Relaxed structures: Fm-3m Ag(111) on P42/nmc Zn3P2(101)

14 cells of Ag(111) on 1 of Zn3P2(101), with [2-31] along [010]; the film is strained by +4.7% and +4.7% in the plane and −3.6% along its normal. The learned potential PET-MAD placed the film on the substrate, for up to three pairs of terminations. DFT then relaxed up to 6 Å on each side of the interface, with the rest of the substrate held and the rest of the film rigid, and the same atoms of each slab alone.

The interface (Ag70P64Zn96), relaxed in r2SCAN+rVV10:
230
Lattice="7.9961 0 0 0 13.848 0 0 0 50.4" pbc="T T F"
Zn 3.99 0.078 7.59
Zn 2.076 3.5 7.806
Zn 5.915 3.505 7.817
Zn 7.989 7.026 7.934
P 3.995 2.299 8.016
P 7.993 2.301 7.99
Zn 3.992 6.855 8.006
Zn 2.036 10.293 7.958
Zn 5.957 10.292 7.955
P 1.933 5.781 8.134
P 6.049 5.785 8.138
P 7.995 9.306 8.147
P 2.079 12.667 8.07
P 5.908 12.666 8.058
P 3.997 9.169 8.17
Zn 7.989 12.013 9.128
Zn 1.447 0.809 9.222
Zn 6.541 0.803 9.218
Zn 0.007 4.313 9.265
Zn 3.998 11.918 9.341
Zn 4 2.48 10.386
Zn 2.255 5.923 10.5
Zn 5.741 5.92 10.504
Zn 3.998 8.908 10.517
Zn 7.994 9.009 10.482
P 3.993 4.599 11.416
P 0 11.59 11.44
P 2.04 1.19 11.47
P 5.956 1.19 11.47
P 7.993 4.655 11.503
P 1.964 8.093 11.5
P 6.028 8.093 11.501
P 3.998 11.498 11.595
Zn 0.001 0.025 12.014
Zn 3.998 13.799 12.035
Zn 1.973 10.582 12.136
Zn 6.023 10.582 12.136
Zn 1.739 3.373 12.338
Zn 6.257 3.373 12.338
Zn 0 6.738 12.438
Zn 3.998 4.797 13.747
Zn 2.259 8.162 13.847
Zn 5.737 8.162 13.847
Zn 2.025 0.953 14.049
Zn 5.971 0.953 14.049
Zn 3.998 11.52 14.242
Zn 0 11.601 14.182
P 0 0.041 14.694
P 2.03 3.442 14.7
P 5.967 3.442 14.7
P 0 6.89 14.747
P 1.969 10.366 14.7
P 6.028 10.366 14.7
P 3.998 13.814 14.747
P 3.998 6.879 14.755
Zn 0 2.626 15.635
Zn 3.998 2.542 15.692
Zn 1.738 5.599 15.66
Zn 6.259 5.599 15.66
Zn 0 9.017 15.66
Zn 0 13.609 17.022
Zn 3.998 7.135 17.054
Zn 2.261 10.553 17.053
Zn 5.736 10.553 17.053
Zn 3.998 13.526 17.079
P 0 2.337 17.967
P 3.998 2.263 18.019
P 2.03 5.786 18.014
P 5.967 5.786 18.014
P 0 9.273 17.958
P 3.998 9.261 17.967
P 1.969 12.71 18.014
P 6.028 12.71 18.014
Zn 0 4.632 18.472
Zn 3.998 4.551 18.532
Zn 1.973 1.351 18.665
Zn 6.023 1.351 18.665
Zn 1.739 7.99 18.866
Zn 6.257 7.99 18.866
Zn 0 11.355 18.966
Zn 3.998 9.414 20.276
Zn 2.259 12.779 20.376
Zn 5.737 12.779 20.376
Zn 2.025 5.57 20.577
Zn 5.971 5.57 20.577
Zn 0 2.37 20.71
Zn 3.998 2.289 20.77
P 1.969 1.135 21.228
P 6.028 1.135 21.228
P 0 4.658 21.223
P 2.03 8.059 21.228
P 5.967 8.059 21.228
P 3.998 4.583 21.275
P 0 11.508 21.275
P 3.998 11.496 21.283
Zn 0 7.243 22.163
Zn 3.998 7.16 22.22
Zn 1.738 10.216 22.188
Zn 6.259 10.216 22.188
Zn 0 13.634 22.188
Zn 2.261 1.322 23.582
Zn 5.736 1.322 23.582
Zn 3.998 4.295 23.607
Zn 0 4.378 23.55
Zn 3.998 11.752 23.582
P 0 0.042 24.487
P 3.998 0.03 24.495
P 1.969 3.479 24.542
P 6.028 3.479 24.542
P 3.998 6.88 24.548
P 0 6.955 24.495
P 2.03 10.403 24.542
P 5.967 10.403 24.542
Zn 0 9.249 25
Zn 3.998 9.168 25.06
Zn 1.973 5.968 25.193
Zn 6.023 5.968 25.193
Zn 1.739 12.607 25.394
Zn 6.257 12.607 25.394
Zn 0 2.124 25.495
Zn 3.998 0.183 26.804
Zn 2.259 3.548 26.904
Zn 5.737 3.548 26.904
Zn 2.027 10.21 27.104
Zn 5.945 10.201 27.126
Zn 3.992 6.925 27.234
Zn 0.003 6.977 27.258
P 7.988 9.273 27.702
P 2.047 12.677 27.742
P 5.991 12.668 27.742
P 3.997 2.281 27.799
P 7.976 2.291 27.79
P 1.986 5.748 27.785
P 6.006 5.758 27.771
P 3.977 9.194 27.817
Zn 1.757 1.013 28.651
Zn 6.227 0.988 28.695
Zn 7.989 4.433 28.666
Zn 0.025 11.829 28.68
Zn 4.017 11.809 28.75
Zn 7.991 8.95 30.011
Zn 3.977 2.568 30.086
Zn 5.595 5.934 30.101
Zn 2.341 5.987 30.129
Zn 3.958 8.941 30.155
P 2.036 1.119 30.99
P 5.936 1.158 31.033
P 7.983 4.671 30.983
P 0.052 11.542 31.009
P 5.989 8.092 31.093
P 4.073 11.489 31.067
P 1.934 8.092 31.164
Zn 7.972 0.029 31.319
P 3.97 4.637 31.271
Zn 6.088 10.468 31.625
Zn 3.978 13.79 31.594
Zn 1.778 3.333 31.716
Zn 6.142 3.403 31.713
Zn 2.049 10.547 31.655
Zn 7.921 6.839 31.857
Ag 4.065 6.74 33.715
Ag 1.361 7.85 33.749
Ag 6.335 8.584 33.669
Ag 5.265 0.859 33.773
Ag 2.342 1.672 33.761
Ag 4.527 3.832 33.759
Ag 3.539 9.729 33.804
Ag 0.501 10.751 33.8
Ag 2.896 12.616 33.803
Ag 7.561 2.744 33.871
Ag 1.761 4.798 33.878
Ag 6.888 5.599 33.893
Ag 5.733 11.746 33.882
Ag 0.046 13.652 33.924
Ag 4.042 2.127 36.013
Ag 0.631 6.139 36.04
Ag 5.753 7.05 36.033
Ag 2.958 8.043 36.042
Ag 0.034 9.017 35.997
Ag 5.237 9.978 36.021
Ag 2.315 10.983 36.035
Ag 1.786 0.113 36.081
Ag 6.899 1.118 36.097
Ag 1.249 3.087 36.059
Ag 6.287 4.034 36.071
Ag 3.49 5.126 36.068
Ag 7.457 11.992 36.105
Ag 4.593 13.039 36.056
Ag 3.482 0.459 38.31
Ag 0.626 1.448 38.31
Ag 5.767 2.437 38.31
Ag 2.911 3.426 38.31
Ag 0.055 4.415 38.31
Ag 5.195 5.404 38.31
Ag 2.34 6.394 38.31
Ag 7.48 7.383 38.31
Ag 4.624 8.372 38.31
Ag 1.769 9.361 38.31
Ag 6.909 10.35 38.31
Ag 4.053 11.339 38.31
Ag 1.197 12.329 38.31
Ag 6.338 13.318 38.31
Ag 5.196 0.786 40.574
Ag 2.34 1.775 40.574
Ag 7.481 2.764 40.574
Ag 4.625 3.753 40.574
Ag 1.769 4.742 40.574
Ag 6.909 5.732 40.574
Ag 4.054 6.721 40.574
Ag 1.198 7.71 40.574
Ag 6.338 8.699 40.574
Ag 3.483 9.688 40.574
Ag 0.627 10.677 40.574
Ag 5.767 11.666 40.574
Ag 2.911 12.656 40.574
Ag 0.056 13.645 40.574
Ag 1.768 0.129 42.834
Ag 6.909 1.118 42.834
Ag 4.053 2.107 42.834
Ag 1.197 3.096 42.834
Ag 6.337 4.085 42.834
Ag 3.482 5.074 42.834
Ag 0.626 6.064 42.834
Ag 5.766 7.053 42.834
Ag 2.91 8.042 42.834
Ag 0.055 9.031 42.834
Ag 5.195 10.02 42.834
Ag 2.339 11.009 42.834
Ag 7.48 11.998 42.834
Ag 4.624 12.988 42.834

The strained slab of Fm-3m Ag(111) alone (Ag70), relaxed in r2SCAN+rVV10:
70
Lattice="7.9961 0 0 0 13.848 0 0 0 22.4" pbc="T T F"
Ag 5.189 0.796 6.681
Ag 2.334 1.784 6.679
Ag 7.474 2.774 6.681
Ag 4.615 3.765 6.68
Ag 1.762 4.753 6.68
Ag 6.904 5.739 6.679
Ag 4.046 6.731 6.68
Ag 1.189 7.721 6.681
Ag 6.33 8.707 6.68
Ag 3.477 9.698 6.68
Ag 0.621 10.688 6.681
Ag 5.762 11.675 6.68
Ag 2.904 12.664 6.681
Ag 0.05 13.655 6.679
Ag 1.765 0.136 8.935
Ag 6.906 1.124 8.934
Ag 4.048 2.114 8.935
Ag 1.193 3.104 8.935
Ag 6.332 4.092 8.935
Ag 3.478 5.083 8.935
Ag 0.622 6.07 8.935
Ag 5.764 7.059 8.933
Ag 2.906 8.05 8.934
Ag 0.051 9.039 8.934
Ag 5.19 10.026 8.934
Ag 2.335 11.016 8.936
Ag 7.476 12.006 8.935
Ag 4.621 12.995 8.934
Ag 3.477 0.465 11.196
Ag 0.621 1.454 11.196
Ag 5.762 2.443 11.196
Ag 2.906 3.432 11.196
Ag 0.05 4.422 11.196
Ag 5.191 5.411 11.196
Ag 2.335 6.4 11.196
Ag 7.475 7.389 11.196
Ag 4.619 8.378 11.196
Ag 1.764 9.367 11.196
Ag 6.904 10.356 11.196
Ag 4.048 11.346 11.196
Ag 1.192 12.335 11.196
Ag 6.333 13.324 11.196
Ag 5.191 0.792 13.46
Ag 2.335 1.781 13.46
Ag 7.476 2.77 13.46
Ag 4.62 3.76 13.46
Ag 1.764 4.749 13.46
Ag 6.904 5.738 13.46
Ag 4.049 6.727 13.46
Ag 1.193 7.716 13.46
Ag 6.333 8.705 13.46
Ag 3.478 9.694 13.46
Ag 0.622 10.684 13.46
Ag 5.762 11.673 13.46
Ag 2.907 12.662 13.46
Ag 0.051 13.651 13.46
Ag 1.763 0.135 15.72
Ag 6.904 1.124 15.72
Ag 4.048 2.113 15.72
Ag 1.192 3.102 15.72
Ag 6.332 4.091 15.72
Ag 3.477 5.081 15.72
Ag 0.621 6.07 15.72
Ag 5.761 7.059 15.72
Ag 2.906 8.048 15.72
Ag 0.05 9.037 15.72
Ag 5.19 10.026 15.72
Ag 2.335 11.015 15.72
Ag 7.475 12.005 15.72
Ag 4.619 12.994 15.72

The interface (Ag70P64Zn96), relaxed in r2SCAN+rVV10:
230
Lattice="7.9961 0 0 0 13.848 0 0 0 50.4" pbc="T T F"
Zn 3.99 2.341 7.604
Zn 2.095 5.818 7.73
Zn 5.899 5.82 7.743
Zn 7.989 0.063 7.804
Zn 7.99 9.309 7.753
P 3.995 4.592 7.949
P 7.994 4.665 7.908
Zn 3.993 9.12 7.937
P 1.929 8.082 8.107
P 6.055 8.087 8.112
P 3.996 11.482 8.096
P 2.009 1.184 8.177
P 5.972 1.184 8.175
P 7.995 11.6 8.154
Zn 3.988 13.731 8.717
Zn 1.484 3.262 9.174
Zn 6.51 3.259 9.171
Zn 2.007 11.125 9.172
Zn 5.986 11.123 9.171
Zn 0.009 6.584 9.285
Zn 4.001 4.733 10.354
Zn 5.741 8.148 10.521
Zn 2.256 8.154 10.516
Zn 1.996 0.828 10.607
Zn 5.997 0.828 10.604
Zn 7.988 11.659 10.897
Zn 3.994 11.535 11.034
P 2.037 3.471 11.433
P 5.958 3.473 11.433
P 3.991 6.839 11.417
P 1.956 10.328 11.444
P 6.027 10.327 11.444
P 7.994 0.072 11.454
P 7.992 6.903 11.521
P 3.997 13.847 11.47
Zn 3.998 2.542 12.41
Zn 0 2.626 12.353
Zn 1.738 5.599 12.379
Zn 6.259 5.599 12.379
Zn 0 9.017 12.378
Zn 0 13.609 13.741
Zn 3.998 7.135 13.772
Zn 2.261 10.553 13.772
Zn 5.736 10.553 13.772
Zn 3.998 13.526 13.797
P 0 2.337 14.685
P 3.998 2.263 14.738
P 2.03 5.786 14.732
P 5.967 5.786 14.732
P 0 9.273 14.677
P 3.998 9.261 14.685
P 1.969 12.71 14.732
P 6.028 12.71 14.732
Zn 0 4.632 15.191
Zn 3.998 4.551 15.25
Zn 1.973 1.351 15.383
Zn 6.023 1.351 15.383
Zn 1.739 7.99 15.585
Zn 6.257 7.99 15.585
Zn 0 11.355 15.685
Zn 3.998 9.414 16.994
Zn 2.259 12.779 17.094
Zn 5.737 12.779 17.094
Zn 2.025 5.57 17.296
Zn 5.971 5.57 17.296
Zn 0 2.37 17.429
Zn 3.998 2.289 17.489
P 1.969 1.135 17.947
P 6.028 1.135 17.947
P 0 4.658 17.941
P 2.03 8.059 17.947
P 5.967 8.059 17.947
P 3.998 4.583 17.994
P 0 11.508 17.994
P 3.998 11.496 18.002
Zn 0 7.243 18.882
Zn 3.998 7.16 18.939
Zn 1.738 10.216 18.907
Zn 6.259 10.216 18.907
Zn 0 13.634 18.907
Zn 2.261 1.322 20.3
Zn 5.736 1.322 20.3
Zn 3.998 4.295 20.326
Zn 0 4.378 20.269
Zn 3.998 11.752 20.301
P 0 0.042 21.205
P 3.998 0.03 21.214
P 0 6.955 21.214
P 1.969 3.479 21.261
P 6.028 3.479 21.261
P 3.998 6.88 21.266
P 2.03 10.403 21.261
P 5.967 10.403 21.261
Zn 0 9.249 21.719
Zn 3.998 9.168 21.778
Zn 1.973 5.968 21.912
Zn 6.023 5.968 21.912
Zn 1.739 12.607 22.113
Zn 6.257 12.607 22.113
Zn 0 2.124 22.213
Zn 3.998 0.183 23.523
Zn 2.259 3.548 23.623
Zn 5.737 3.548 23.623
Zn 2.025 10.187 23.824
Zn 5.971 10.187 23.824
Zn 3.998 6.906 24.017
Zn 0 6.987 23.957
P 0 2.276 24.522
P 3.998 2.265 24.53
P 1.969 5.752 24.475
P 6.028 5.752 24.475
P 3.998 9.2 24.522
P 0 9.275 24.47
P 2.03 12.676 24.475
P 5.967 12.676 24.475
Zn 1.738 0.985 25.436
Zn 6.259 0.985 25.436
Zn 0 4.403 25.435
Zn 0 11.86 25.41
Zn 3.998 11.777 25.467
Zn 3.998 2.521 26.829
Zn 2.261 5.939 26.829
Zn 5.736 5.939 26.829
Zn 0 8.995 26.797
Zn 3.998 8.912 26.854
P 0.02 4.651 27.724
P 7.973 11.526 27.746
P 2.057 1.096 27.793
P 5.954 1.12 27.777
P 3.996 4.661 27.763
P 1.985 8.078 27.774
P 6.013 8.069 27.794
P 4.009 11.45 27.761
Zn 0.004 13.826 28.111
Zn 6.212 3.366 28.449
Zn 4.014 13.685 28.432
Zn 1.749 3.308 28.522
Zn 0.02 6.782 28.639
Zn 1.987 10.716 28.554
Zn 5.995 10.654 28.609
Zn 3.965 4.94 30.063
Zn 2.363 8.18 30.096
Zn 5.644 8.165 30.129
Zn 1.971 0.756 30.322
Zn 6.066 0.759 30.254
Zn 7.963 11.693 30.642
P 5.915 3.4 30.797
P 2.108 3.407 30.862
P 7.962 6.907 30.976
P 1.95 10.372 30.973
P 6.034 10.329 31.065
P 4.031 13.775 31.068
Zn 3.988 11.445 31.341
P 7.994 0.087 31.373
P 3.971 6.947 31.377
Zn 0.009 2.837 31.707
Zn 1.761 5.623 31.732
Zn 6.159 5.557 31.688
Zn 4.044 2.314 31.77
Zn 0.065 9.092 31.831
Ag 4.679 0.584 33.703
Ag 5.441 3.592 33.73
Ag 3.681 8.529 33.688
Ag 1.452 10.469 33.684
Ag 7.075 12.524 33.672
Ag 1.92 13.451 33.694
Ag 7.628 1.501 33.835
Ag 2.408 2.706 33.784
Ag 0.18 4.581 33.826
Ag 0.808 7.446 33.798
Ag 6.418 9.653 33.763
Ag 3.202 5.592 33.851
Ag 4.204 11.517 33.933
Ag 5.941 6.65 33.953
Ag 0.2 9.205 35.95
Ag 6.425 0.263 36.012
Ag 1.369 1.274 36.029
Ag 4.212 2.281 35.959
Ag 7.088 3.201 36.038
Ag 2.513 7.247 36.042
Ag 3.032 10.135 36.022
Ag 5.986 11.238 36.043
Ag 0.789 12.156 35.96
Ag 3.581 13.202 36.043
Ag 1.95 4.306 36.052
Ag 4.835 5.196 36.073
Ag 7.653 6.244 36.093
Ag 5.324 8.299 36.052
Ag 3.071 0.966 38.286
Ag 5.927 1.956 38.286
Ag 0.786 2.945 38.286
Ag 3.642 3.934 38.286
Ag 6.498 4.923 38.286
Ag 1.357 5.912 38.286
Ag 4.213 6.901 38.286
Ag 7.069 7.89 38.286
Ag 1.928 8.88 38.286
Ag 4.784 9.869 38.286
Ag 7.64 10.858 38.286
Ag 2.5 11.847 38.286
Ag 5.355 12.836 38.286
Ag 0.215 13.825 38.286
Ag 4.785 0.639 40.55
Ag 7.641 1.628 40.55
Ag 2.5 2.618 40.55
Ag 5.356 3.607 40.55
Ag 0.216 4.596 40.55
Ag 3.071 5.585 40.55
Ag 5.927 6.574 40.55
Ag 0.787 7.563 40.55
Ag 3.642 8.552 40.55
Ag 6.498 9.542 40.55
Ag 1.358 10.531 40.55
Ag 4.214 11.52 40.55
Ag 7.069 12.509 40.55
Ag 1.929 13.498 40.55
Ag 6.497 0.307 42.81
Ag 1.357 1.296 42.81
Ag 4.213 2.286 42.81
Ag 7.069 3.275 42.81
Ag 1.928 4.264 42.81
Ag 4.784 5.253 42.81
Ag 7.64 6.242 42.81
Ag 2.499 7.231 42.81
Ag 5.355 8.22 42.81
Ag 0.215 9.21 42.81
Ag 3.071 10.199 42.81
Ag 5.926 11.188 42.81
Ag 0.786 12.177 42.81
Ag 3.642 13.166 42.81
